Relaxed structures: FeTa on amorphous HfO2

The learned potential PET-MAD made the oxide and the electrode by melting and quenching. DFT then relaxed the atoms toward forces of 0.1 eV/Å.

A periodic stack of oxide and electrode (Fe41Hf42O84Ta40), relaxed in r2SCAN:
207
Lattice="10.5 0 0 0 10.5 0 0 0 25.373" pbc="T T T"
Hf 6.521 3.919 0.115
Hf 6.401 7.242 0.119
Hf 1.245 1.726 0.214
Hf 3.23 5.393 0.237
O 7.703 5.623 0.229
Hf 0.236 8.5 0.64
O 1.691 10.176 0.588
O 4.588 6.623 0.791
O 9.853 1.873 0.897
Hf 8.097 0.86 0.958
O 6.533 2.208 1.081
O 1.891 7.425 1.411
O 9.274 9.648 1.409
O 10.01 4.72 1.585
O 7.15 7.478 1.919
O 4.138 9.812 1.857
O 2.515 4.77 1.986
O 1.509 2.241 2.193
O 6.491 4.556 2.155
O 6.903 10.162 2.162
Hf 8.249 5.707 2.33
O 9.935 7.304 2.316
Hf 1.037 5.891 2.741
Hf 10.034 2.884 2.795
O 8.297 1.823 2.851
Hf 2.688 8.717 2.886
Hf 8.327 8.7 3.026
O 4.7 1.979 3.17
Hf 6.696 2.946 3.334
O 1.376 9.999 3.326
Hf 5.415 10.495 3.435
Hf 2.901 2.993 3.509
O 8.565 4.181 3.688
O 0.951 4.182 3.927
O 8.239 6.819 4.043
O 2.027 7.073 4.026
O 3.807 4.48 4.362
O 6.647 9.013 4.408
O 4.08 9.151 4.36
O 9.265 9.914 4.449
O 10.258 2.107 4.715
O 6.475 1.121 4.914
Hf 0.649 0.261 5.014
O 2.352 1.809 5.142
O 6.35 3.885 5.145
O 6.059 6.366 5.505
O 10.268 5.901 5.606
Hf 5.177 8.114 5.75
O 1.267 8.929 5.759
Hf 0.133 3.794 5.89
Hf 8.131 5.992 5.855
Hf 7.794 10.043 5.871
Hf 4.617 4.932 6.047
Hf 1.493 6.947 6.084
O 3.672 6.868 6.331
O 8.285 7.985 6.382
O 2.026 4.842 6.455
O 8.341 1.339 6.607
Hf 6.75 2.626 6.642
O 8.661 4.005 6.584
O 4.59 2.871 6.82
O 5.998 9.536 6.914
Ta 2.676 2.113 7.187
Fe 0.677 9.371 7.45
Ta 9.633 0.759 8.029
Ta 9.157 8.321 8.109
Fe 0.66 2.634 8.446
Ta 1.705 4.809 8.423
Fe 4.44 6.849 8.419
Fe 6.061 4.731 8.605
Ta 8.848 4.002 8.712
Fe 1.496 7.556 8.798
Ta 6.092 8.805 8.781
Ta 2.044 0.157 8.947
Fe 4.496 2.946 8.915
Fe 10.063 6.147 9.051
Fe 7.452 6.519 9.119
Fe 7.115 2.205 9.362
Fe 8.022 10.307 9.742
Ta 4.766 0.727 10.127
Ta 3.865 5.186 10.241
Ta 2.41 2.634 10.309
Ta 3.399 8.502 10.291
Ta 0.223 9.196 10.436
Fe 0.214 4.148 10.602
Ta 10.087 1.519 10.667
Fe 8.251 8.115 10.719
Ta 6.503 4.234 11.02
Fe 8.805 5.834 11.136
Ta 1.12 6.443 11.201
Fe 6.266 9.6 11.169
Ta 5.853 6.97 11.253
Fe 2.543 0.368 11.676
Ta 7.221 1.42 11.675
Fe 8.749 3.534 11.741
Fe 4.528 2.722 11.804
Fe 8.784 10.029 12.15
Fe 2.325 4.563 12.223
Fe 3.41 6.865 12.425
Fe 0.917 2.675 12.484
Fe 1.761 8.494 12.496
Fe 4.468 8.966 12.532
Ta 9.808 7.756 12.981
Ta 0.507 0.074 13.214
Ta 4.667 4.817 13.269
Ta 5.06 0.803 13.423
Fe 9.271 1.83 13.438
Ta 10.213 4.801 13.428
Ta 6.991 8.702 13.373
Ta 7.457 5.831 13.467
Ta 7.107 3.166 13.962
Fe 7.354 0.631 14.221
Ta 2.625 1.704 14.153
Fe 5.024 7.101 14.213
Fe 2.21 4.057 14.414
Ta 2.932 9.364 14.445
Ta 1.919 6.533 14.559
Fe 9.16 9.752 14.687
Fe 0.348 2.68 15.092
Fe 4.456 3.059 15.099
Fe 0.604 8.6 15.131
Fe 5.292 9.363 15.228
Fe 9.5 6.812 15.299
Fe 7.203 7.432 15.61
Ta 5.95 4.959 15.934
Ta 8.769 4.457 16.029
Fe 3.571 5.234 15.973
Ta 8.797 1.53 16.209
Fe 0.702 4.764 16.152
Fe 7.339 9.691 16.192
Ta 1.073 0.476 16.272
Fe 3.739 0.483 16.266
Ta 5.94 1.595 16.265
Ta 4.507 7.312 16.768
Ta 2.857 2.852 17.113
Fe 0.279 6.755 17.142
Ta 2.114 8.474 17.243
Ta 9.409 9.037 17.199
O 7.256 4.833 17.555
Ta 0.136 3.091 17.93
Ta 5.335 9.732 17.882
Fe 7.325 0.732 18.047
Ta 2.357 5.582 17.984
Fe 10.073 0.702 18.25
Hf 7.391 6.825 18.306
O 5.545 7.583 18.655
O 3.462 2.014 18.989
O 8.748 8.167 19.123
Hf 2.202 0.368 19.169
Hf 7.616 3.553 19.188
O 2.105 8.736 19.352
O 6.613 9.921 19.556
O 4.189 10.086 19.624
O 7.609 1.608 19.688
O 9.706 3.586 19.682
Hf 0.239 7.944 19.71
O 10.333 10.046 19.739
O 5.608 3.44 19.871
O 7.791 5.596 19.943
O 3.059 5.739 19.929
Hf 4.007 7.933 20.059
Hf 5.527 1.181 20.246
Hf 3.597 3.665 20.218
O 0.396 6.072 20.413
Hf 8.415 10.244 20.465
O 1.773 0.424 21.201
O 5.157 6.671 21.243
Hf 9.403 4.952 21.303
O 1.778 3.684 21.367
O 7.668 3.665 21.416
O 4.106 1.933 21.548
O 9.35 1.123 21.723
O 2.675 7.715 21.704
O 0.077 8.372 21.75
Hf 0.627 2.043 21.786
O 6.754 0.88 21.873
Hf 2.023 5.698 21.938
Hf 6.174 5.175 22.021
O 5.088 9.045 21.988
O 8.032 9.005 22.005
O 4.136 4.44 22.164
O 8.157 6.019 22.565
O 9.865 3.427 22.726
Hf 1.349 9.607 22.723
Hf 8.064 2.279 22.933
O 0.199 5.729 22.858
Hf 4.273 7.628 23.131
Hf 9.207 7.715 23.209
Hf 6.556 9.829 23.269
O 6.207 3.292 23.428
O 1.016 1.123 23.512
Hf 4.331 2.534 23.475
O 5.73 6.212 23.737
O 2.781 6.192 23.786
O 2.878 9.094 23.872
O 5.095 0.719 23.975
O 10.453 9.166 24.116
O 7.82 0.701 24.309
O 7.698 8.386 24.401
O 8.379 3.394 24.691
Hf 9.975 4.739 24.665
O 5.23 8.786 24.655
O 1.195 3.807 24.948
O 3.19 1.712 25.044
O 10.038 6.813 25.003
O 4.468 3.957 25.12
Hf 3.759 10.258 25.273

A periodic stack of oxide and electrode (Fe41Hf42O84Ta40), relaxed in r2SCAN:
207
Lattice="10.5 0 0 0 10.5 0 0 0 25.889" pbc="T T T"
O 3.712 4.489 0.083
O 6.299 5.535 0.121
O 1.506 6.734 0.13
Hf 6.538 3.452 0.47
Hf 5.359 0.513 0.805
O 1.568 9.151 0.892
O 4.223 9.311 0.891
Hf 5.787 7.657 0.95
O 6.886 9.491 0.982
O 9.776 6.03 1.059
O 3.945 6.832 1.18
O 2.137 1.246 1.337
O 4.828 2.506 1.312
Hf 0.16 0.129 1.503
O 9.672 8.748 1.613
Hf 0.067 4.308 1.722
O 2.068 3.793 1.837
O 10.258 2.307 1.872
O 7.44 6.936 1.943
Hf 0.676 7.477 1.857
Hf 3.786 4.981 2.118
O 7.318 2.602 2.206
O 5.8 4.593 2.304
O 8.776 0.281 2.643
O 5.249 0.532 2.809
Hf 7.972 8.916 2.951
Hf 3.686 9.538 3.034
O 0.735 5.774 3.122
O 5.376 8.366 3.104
Hf 2.029 2.112 3.184
O 2.07 8.224 3.327
Hf 5.652 2.516 3.377
O 8.985 4.346 3.357
O 0.817 0.319 3.459
Hf 8.924 2.077 3.502
Hf 7.262 5.428 3.547
O 3.744 3.383 3.662
O 3.647 6.033 3.754
O 3.219 0.798 4.135
O 0.533 3 4.196
O 9.555 8.491 4.264
O 7.28 7.138 4.508
O 7.12 1.969 4.656
O 6.065 4.366 4.746
O 7.209 9.682 4.681
Hf 0.175 4.795 4.921
Hf 2.618 7.277 5.118
O 3.774 9.072 5.08
O 9.464 1.128 5.231
Hf 0.174 9.986 5.245
Hf 5.723 8.391 5.319
Hf 4.168 4.635 5.423
O 2.071 5.268 5.445
O 9.085 5.636 5.84
O 4.499 6.692 5.91
O 0.829 8.004 6.021
O 3.936 2.622 6.134
Hf 3.67 0.597 6.17
Hf 7.629 0.689 6.16
Hf 8.755 7.652 6.167
O 1.698 0.079 6.472
O 5.601 10.445 6.465
O 9.072 9.68 6.699
O 6.878 7.849 6.849
Fe 1.645 5.026 7.309
Fe 9.968 2.493 7.648
Ta 9.671 5.087 7.822
Fe 4.123 6.411 7.84
Ta 3.476 3.25 8.033
Ta 0.991 7.477 8.034
Ta 2.002 10.343 8.562
Ta 5.728 10.45 8.611
Ta 6.72 7.554 8.837
Ta 8.694 10.012 8.771
Ta 7.714 2.17 8.889
Fe 9.221 7.375 8.935
Fe 4.014 8.55 9.038
Fe 1.103 3.598 9.134
Ta 5.502 4.819 9.237
Fe 2.441 5.795 9.352
Fe 7.962 5.209 9.481
Fe 0.121 1.327 9.61
Fe 5.042 2.135 9.59
Fe 2.576 1.813 9.919
Fe 0.146 9.202 9.975
Fe 9.469 3.555 10.212
Fe 2.116 8.091 10.278
Fe 4.478 6.735 10.556
Fe 3.995 10.478 10.572
Fe 3.238 4.074 10.66
Ta 10.444 6.014 10.767
Fe 6.449 0.824 11.184
Ta 6.956 3.421 11.247
Ta 5.899 8.872 11.293
Ta 8.688 8.665 11.399
Ta 7.213 6.275 11.506
Ta 1.566 0.147 11.645
Ta 8.994 1.185 11.632
Ta 1.166 3.204 11.915
Fe 2.513 6.117 11.88
Fe 4.967 4.739 12.027
Ta 4.185 2.205 12.059
Fe 3.318 8.618 12.139
Fe 0.82 8.031 12.339
Fe 9.202 6.826 12.937
Ta 9.112 3.829 12.994
Ta 4.812 6.981 13.278
Fe 7.439 10.392 13.294
Fe 0.26 1.425 13.411
Fe 0.711 5.57 13.383
Fe 9.744 9.846 13.501
Ta 4.696 10.272 13.491
Ta 6.626 2.145 13.749
Ta 3.185 4.507 13.894
Ta 6.597 4.925 13.991
Fe 1.992 9.572 14.035
Fe 2.474 7.239 14.15
Ta 2.409 1.719 14.16
Ta 7.311 8.155 14.213
Fe 8.889 1.436 14.717
Ta 0.042 7.97 14.872
Ta 9.117 5.666 15.107
Ta 0.473 3.384 15.246
Fe 4.448 2.015 15.26
Fe 4.595 8.548 15.477
Fe 6.15 6.615 15.674
Fe 8.109 3.333 15.781
Fe 1.367 5.865 15.838
Fe 3.289 0.065 15.932
Ta 6.18 0.347 15.928
Ta 0.611 0.162 15.997
Fe 5.55 3.786 15.952
Ta 8.649 9.83 16.142
Fe 3.101 3.87 16.288
Ta 3.839 6.247 16.275
Fe 2.179 8.365 16.451
Fe 8.459 7.269 16.789
Ta 2.189 1.887 17.322
Ta 7.067 5.114 17.261
Fe 9.596 4.936 17.382
Ta 6.545 8.371 17.398
Ta 9.698 2.384 17.643
Ta 0.123 7.431 17.749
Ta 4.165 9.554 17.754
Ta 1.301 4.56 17.994
O 6.602 5.324 19.165
O 2.638 1.505 19.254
O 6.874 8.286 19.401
Hf 8.225 6.738 19.59
O 4.987 10.37 19.601
O 10.004 7.891 19.743
O 9.414 2.348 19.792
Hf 0.913 2.24 20.116
O 1.513 4.274 20.052
O 4.421 3.362 20.619
Hf 0.855 6.4 20.562
Hf 4.076 1.31 20.694
O 8.418 10.49 20.688
Hf 6.539 9.665 20.79
Hf 5.941 4.682 20.881
O 9.478 5.645 20.88
O 2.899 6.481 20.977
O 2.846 10.047 21.325
O 7.095 6.266 21.472
O 6.304 1.175 21.583
Hf 8.443 1.819 21.556
O 7.386 3.59 21.635
O 0.267 0.689 21.695
O 2.235 2.368 21.703
Hf 2.873 4.38 21.778
O 0.989 8.084 21.837
Hf 9.837 9.304 21.751
O 5.161 8.44 21.917
O 7.927 8.511 22.011
Hf 3.073 8.178 22.129
O 1.096 5.258 22.38
O 4.717 5.277 22.404
Hf 8.674 5.026 22.54
O 4.068 1.231 22.742
O 9.646 3.222 22.834
Hf 2.088 0.638 22.95
Hf 6.572 7.649 23.192
O 8.201 1.332 23.582
Hf 5.821 1.413 23.694
O 9.663 9.509 23.68
O 2.856 4.04 23.821
O 7.171 5.726 23.785
O 2.901 6.746 23.896
O 2.627 9.351 23.892
O 6.356 9.908 23.921
O 9.746 5.849 24.13
Hf 1.297 5.458 24.347
O 5.739 3.412 24.398
Hf 4.75 5.277 24.427
O 1.278 1.698 24.492
Hf 9.786 2.444 24.718
O 5.105 7.46 24.784
Hf 8.144 10.019 24.906
O 7.793 7.928 24.993
O 4.123 1.22 25.165
Hf 2.936 8.153 25.53
O 6.81 1.401 25.64
O 0.698 3.879 25.582
Hf 8.293 6.086 25.593
O 8.515 3.817 25.747
O 9.56 0.722 25.79
Hf 2.753 2.622 25.761

A periodic stack of oxide and electrode (Fe41Hf42O84Ta40), relaxed in r2SCAN:
207
Lattice="10.5 0 0 0 10.5 0 0 0 25.1107" pbc="T T T"
O 10.138 2.104 0.172
Hf 0.81 0.278 0.275
Hf 4.322 5.742 0.325
Hf 6.865 3.711 0.432
O 6.563 5.676 0.367
O 2.756 7.24 0.368
O 8.871 7.257 0.365
O 6.889 9.121 0.384
Hf 0.303 4.049 0.5
Hf 0.647 7.303 0.809
O 9.249 10.419 0.75
O 5.305 1.552 0.92
Hf 3.459 2.81 0.988
O 5.037 7.27 1.464
Hf 7.067 7.379 1.491
O 1.848 9.319 1.541
O 1.673 3.229 1.832
Hf 3.807 8.811 1.75
O 4.372 4.537 1.948
O 0.413 5.621 2.005
O 7.217 2.915 2.177
O 0.68 0.785 2.307
O 9.671 3.388 2.336
Hf 9.229 1.292 2.404
O 10.251 8.141 2.452
O 7.452 0.333 2.705
O 4.585 10.239 2.878
Hf 5.768 1.479 2.983
O 3.868 2.36 2.983
O 7.813 5.947 2.973
O 6.719 8.33 3.207
Hf 1.016 9.576 3.49
Hf 0.793 3.81 3.585
O 3.117 8.286 3.637
Hf 8.003 3.999 3.876
Hf 9.792 6.796 3.894
Hf 4.229 4.213 3.999
O 9.66 10.294 4.033
O 2.304 5.006 4.187
O 4.704 6.194 4.172
O 8.671 2.154 4.292
O 6.006 3.168 4.333
Hf 7.689 9.717 4.433
O 9.824 4.871 4.516
O 2.283 0.048 4.733
O 5.977 0.544 4.84
Hf 6.534 6.851 4.769
O 0.892 7.628 4.753
O 8.47 7.809 4.93
Hf 4.228 9.763 4.949
O 0.715 2.397 4.966
Hf 2.748 6.833 5.107
O 7.305 5.116 5.46
O 5.808 8.529 5.627
O 3.638 3.135 5.71
Hf 2.222 1.628 6.14
Hf 9.475 1.584 6.118
O 3.395 8.35 6.282
O 8.226 10.442 6.271
Hf 5.665 2.216 6.352
O 4.082 0.691 6.465
O 7.697 2.66 6.616
O 0.577 0.544 6.902
Ta 6.603 5.017 7.341
Ta 3.788 4.471 7.4
Ta 4.944 7.482 7.438
Ta 7.754 9.903 8.144
Fe 1.112 4.614 8.287
Fe 0.789 7.19 8.513
Fe 2.902 8.661 8.5
Ta 4.022 0.768 8.567
Ta 7.997 2.657 8.639
Ta 9.261 5.632 8.609
Ta 0.677 9.937 8.649
Ta 0.879 2.119 8.75
Fe 5.253 3.004 8.809
Fe 5.523 9.309 9.028
Fe 2.891 6.246 9.075
Ta 7.034 7.192 9.262
Fe 9.384 8.407 9.308
Fe 5.069 5.383 9.531
Fe 9.28 0.78 9.634
Fe 6.411 1.071 9.791
Fe 7.513 4.611 9.944
Ta 2.789 3.685 10.128
Ta 4.396 7.76 10.451
Ta 10.022 3.816 10.669
Fe 1.093 5.636 10.682
Fe 3.982 1.62 10.836
Ta 2.635 10.08 10.814
Ta 7.684 9.545 10.922
Ta 1.179 7.897 11.091
Ta 5.688 3.463 11.226
Ta 8.82 6.623 11.261
Fe 10.142 9.933 11.498
Fe 5.175 10.087 11.53
Ta 1.055 1.638 11.601
Ta 8.332 1.736 11.686
Fe 6.195 5.846 11.689
Ta 3.654 5.604 12.101
Fe 7.913 4.207 12.502
Fe 1.509 4.24 12.615
Ta 6.351 8.024 12.619
Fe 5.886 1.462 12.658
Fe 3.591 3.011 12.727
Fe 3.508 8.542 12.83
Fe 3.49 0.605 13.127
Fe 10.029 5.493 13.086
Fe 9.938 3.066 13.287
Ta 9.492 8.261 13.497
Fe 7.665 10.174 13.452
Fe 9.928 0.76 13.622
Ta 1.379 9.765 13.615
Fe 7.676 6.19 13.752
Ta 1.679 6.805 13.882
Ta 5.739 4.335 14.159
Ta 1.791 2.189 14.459
Ta 4.722 6.918 14.479
Ta 7.466 1.867 14.596
Ta 5.295 9.998 14.62
Fe 4.611 2.168 14.726
Fe 3.076 4.526 14.679
Fe 8.482 4.177 14.969
Fe 0.618 4.463 15.023
Fe 7.29 8.15 14.982
Fe 9.177 10.095 15.417
Fe 9.925 2.268 15.651
Ta 9.705 6.327 15.667
Ta 2.939 8.769 15.749
Fe 0.545 8.346 15.953
Fe 3.235 0.824 16.23
Fe 7.009 6.031 16.172
Ta 0.729 0.341 16.65
Fe 5.719 1.3 16.613
Fe 6.603 3.631 16.58
Fe 4.627 5.749 16.552
Fe 7.154 10.017 16.555
Ta 2.165 6.099 16.727
Ta 3.966 3.38 16.958
Ta 5.481 8.15 17.081
Ta 1.266 3.307 17.189
Ta 8.501 8.124 17.16
Ta 8.326 1.554 17.344
Ta 9.083 4.273 17.531
O 4.135 1.368 18.236
O 0.579 0.047 18.626
O 1.926 6.584 18.703
Hf 0.982 8.424 18.735
Hf 5.834 5.569 18.78
O 7.098 3.929 18.892
O 4.521 3.762 19.025
O 5.184 8.141 19.006
O 9.156 8.262 19.029
Hf 5.857 2.072 19.197
Hf 2.264 1.071 19.267
O 8.122 1.46 19.296
O 1.674 3.2 19.274
Hf 2.912 5.009 19.502
O 9.591 4.173 19.619
O 2.621 9.455 19.556
Hf 7.988 9.974 19.799
O 6.07 0.188 20.046
Hf 4.503 9.507 20.295
O 7.254 6.062 20.354
O 4.557 5.885 20.488
O 0.488 7.816 20.668
O 3.692 0.942 20.832
Hf 7.884 4.119 20.827
Hf 8.964 7.36 20.888
Hf 0.399 3.423 21.033
O 7.192 8.407 20.975
O 6.321 2.783 21.089
O 1.65 5.035 21.139
O 9.467 9.795 21.113
O 1.257 1.577 21.159
O 9.067 2.736 21.859
O 9.224 5.498 21.894
Hf 5.924 6.818 21.865
O 4.668 8.5 22.019
Hf 0.514 9.066 22.296
O 3.438 3.457 22.439
Hf 2.721 1.467 22.597
O 6.738 4.823 22.653
Hf 5.375 3.178 22.778
O 1.8 7.305 22.843
O 2.363 9.9 22.818
O 9.431 7.868 22.864
O 0.777 3.567 23.147
Hf 1.994 5.234 23.114
O 4.753 1.235 23.202
O 10.359 0.347 23.396
O 4.254 6.308 23.418
O 7.108 7.311 23.407
O 7.668 0.101 23.469
Hf 8.989 1.793 23.58
Hf 3.366 8.257 23.559
Hf 8.562 5.958 23.76
O 6.997 2.312 24.095
O 0.287 5.82 24.432
Hf 8.652 9.114 24.421
Hf 5.896 0.303 24.569
O 0.405 8.851 24.595
O 4.95 3.791 24.739
O 2.406 1.497 24.791
O 8.729 4.171 24.802
O 4.289 9.521 24.938
O 2.548 4.53 25.017

A periodic stack of oxide and electrode (Fe41Hf42O84Ta40), relaxed in r2SCAN:
207
Lattice="10.5 0 0 0 10.5 0 0 0 25.0049" pbc="T T T"
Hf 5.51 1.408 -0.001
Hf 8.164 4.408 0.079
Hf 3.005 3.732 0.186
Hf 8.488 9.055 0.3
Hf 5.506 6.486 0.422
O 1.644 10.254 0.687
O 9.792 7.524 0.829
O 6.796 8.169 0.947
O 4.277 10.454 0.904
O 1.41 4.801 0.965
O 1.935 7.463 1.138
O 6.883 0.529 1.258
O 4.487 2.742 1.263
O 4.289 7.935 1.351
O 1.927 2.256 1.52
O 6.806 5.251 1.481
O 9.878 1.897 1.648
O 9.328 4.598 1.68
O 4.089 5.316 2.006
O 9.351 9.739 2.018
Hf 5.697 9.436 2.224
Hf 2.628 0.428 2.382
Hf 0.488 3.536 2.378
O 7.093 2.928 2.695
Hf 10.388 8.03 2.742
Hf 8.304 1.183 2.753
Hf 3.175 6.901 2.776
Hf 5.222 3.707 2.917
O 1.596 9.261 3.234
Hf 8.065 4.823 3.398
O 1.202 6.532 3.457
O 8.928 6.649 3.534
O 7.167 10.066 3.501
O 4.252 10.321 3.472
O 5.008 7.904 3.586
O 9.516 3.397 3.891
O 1.771 3.914 3.908
O 1.93 1.143 4.067
O 6.053 5.074 4.204
O 9.633 0.755 4.372
O 4.334 2.761 4.363
O 9.809 8.775 4.665
O 3.375 6.425 4.774
Hf 4.433 8.998 5.116
Hf 0.936 10.055 5.13
O 7.532 1.727 5.171
Hf 1.623 5.49 5.254
Hf 8.116 10.106 5.324
Hf 2.498 2.56 5.444
O 8.31 4.994 5.538
O 7.283 8.213 5.55
Hf 8.857 7.032 5.646
Hf 9.517 2.437 5.797
O 5.851 10.175 5.839
Hf 4.864 5.456 5.905
O 2.615 9.125 5.964
O 0.316 6.72 6.092
O 0.874 1.345 6.155
O 0.648 3.786 6.211
O 3.154 4.4 6.282
Hf 5.864 1.647 6.415
O 4.952 7.555 6.573
O 3.697 1.47 6.707
O 5.743 3.716 6.742
Ta 7.547 4.731 7.385
Ta 6.62 8.751 7.494
Fe 0.025 0.568 7.652
Fe 8.265 0.562 7.943
Fe 9.332 8.928 7.888
Ta 3.366 8.161 8.022
Ta 0.366 6.759 8.107
Ta 0.653 3.915 8.269
Fe 2.819 5.226 8.306
Fe 5.476 6.445 8.299
Fe 8.103 6.947 8.537
Ta 3.12 0.813 8.577
Fe 8.508 2.856 8.598
Ta 5.107 3.402 8.8
Fe 6.208 1.029 8.892
Fe 5.066 9.604 9.105
Fe 9.364 5.125 9.266
Ta 0.872 9.495 9.324
Ta 0.118 1.716 9.759
Fe 1.926 7.319 9.887
Fe 2.77 3.227 10.138
Ta 8.312 9.745 10.083
Ta 6.927 4.803 10.179
Ta 4.013 5.845 10.37
Fe 9.624 7.518 10.437
Ta 6.358 7.609 10.414
Fe 4.532 1.358 10.596
Ta 3.437 8.978 10.772
Ta 7.319 1.988 10.884
Ta 0.78 5.447 11.01
Fe 9.344 3.541 11.056
Fe 2.048 0.691 11.166
Fe 5.933 9.998 11.406
Fe 5.159 3.478 11.534
Fe 10.118 0.418 11.735
Fe 8.497 5.871 11.725
Ta 0.828 8.711 12.1
Ta 1.214 2.921 12.364
Fe 2.502 6.876 12.437
Fe 3.239 4.583 12.457
Fe 3.958 0.026 12.593
Fe 7.846 0.042 12.583
Fe 3.53 2.206 12.634
Fe 4.842 7.936 12.625
Ta 5.794 5.732 12.748
Fe 7.403 3.845 12.819
Ta 7.784 8.1 12.825
Fe 10.044 6.851 13.237
Fe 9.698 4.399 13.271
Ta 9.171 1.895 13.519
Ta 5.948 1.84 13.573
Fe 3.031 8.882 13.807
Ta 1.518 0.49 13.94
Fe 1.415 5.205 13.871
Fe 9.696 9.688 13.879
Fe 7.876 5.76 14.294
Ta 5.768 9.516 14.287
Ta 3.649 6.4 14.649
Ta 3.491 3.345 14.807
Fe 3.801 0.736 14.912
Fe 0.604 3.026 14.949
Fe 7.724 0.237 15.016
Ta 1.13 7.791 14.982
Fe 6.088 7.196 15.123
Fe 5.734 4.586 15.281
Ta 7.768 3.051 15.638
Ta 9.931 5.335 15.618
Ta 8.759 8.19 15.633
Fe 10.058 0.775 15.728
Ta 3.566 8.999 16.19
Ta 2.132 1.558 16.469
Ta 2.024 4.938 16.528
Ta 5.426 0.861 16.654
Ta 7.573 5.752 17.046
Fe 10.339 7.114 17.115
Ta 6.514 8.673 17.096
Fe 2.264 7.248 17.229
Ta 10.139 2.908 17.29
Ta 4.726 6.293 17.323
Ta 8.124 0.736 17.401
Ta 5.073 3.625 17.539
Hf 0.453 9.621 17.614
O 2.507 10.106 18.029
O 1.102 1.923 18.527
O 1.02 7.777 18.569
O 4.735 0.531 18.778
O 8.118 5.514 19.024
Hf 4.194 8.847 18.965
O 3.718 3.211 19.132
O 9.495 3.036 19.208
O 6.33 3.384 19.232
O 6.307 8.758 19.234
O 9.778 10.298 19.169
O 7.567 1.027 19.316
Hf 2.874 1.327 19.296
O 4.498 6.771 19.542
Hf 3.301 5.072 19.817
Hf 10.35 6.591 19.816
Hf 6.579 6.758 19.776
O 1.394 5.33 19.991
Hf 5.789 1.632 20.184
Hf 8.014 9.655 20.205
Hf 7.988 3.896 20.315
Hf 10.315 1.502 20.374
O 8.487 7.613 20.489
O 1.627 0.35 20.685
O 3.603 8.885 21.044
O 3.961 1.513 21.1
O 0.508 7.927 21.141
O 6.335 10.421 21.159
O 6.798 5.281 21.34
O 1.223 2.744 21.431
O 9.481 5.292 21.387
O 9.001 0.269 21.604
O 9.132 2.719 21.64
O 4.117 4.643 21.569
O 6.621 2.688 21.804
O 6.385 7.758 21.798
Hf 1.718 9.159 21.956
Hf 5.193 9.247 22.413
Hf 8.134 6.698 22.468
Hf 2.57 1.57 22.559
Hf 0.128 4.033 22.664
Hf 5.506 4.233 22.812
Hf 8.107 1.483 23.029
O 0.967 0.342 23.116
O 3.414 10.19 23.254
O 1.521 5.218 23.377
O 8.64 8.234 23.494
O 6.347 0.239 23.605
O 4.167 2.533 23.668
O 1.676 8.017 23.676
O 9.452 5.539 23.943
O 6.849 5.679 23.888
O 1.602 2.672 24.043
O 4.728 7.968 23.957
O 9.477 2.91 24.072
O 9.074 0.36 24.448
O 6.869 2.899 24.41
O 4.402 5.051 24.419
Hf 0.774 6.464 24.769
Hf 0.398 1.195 24.949
Hf 3.077 8.852 24.921
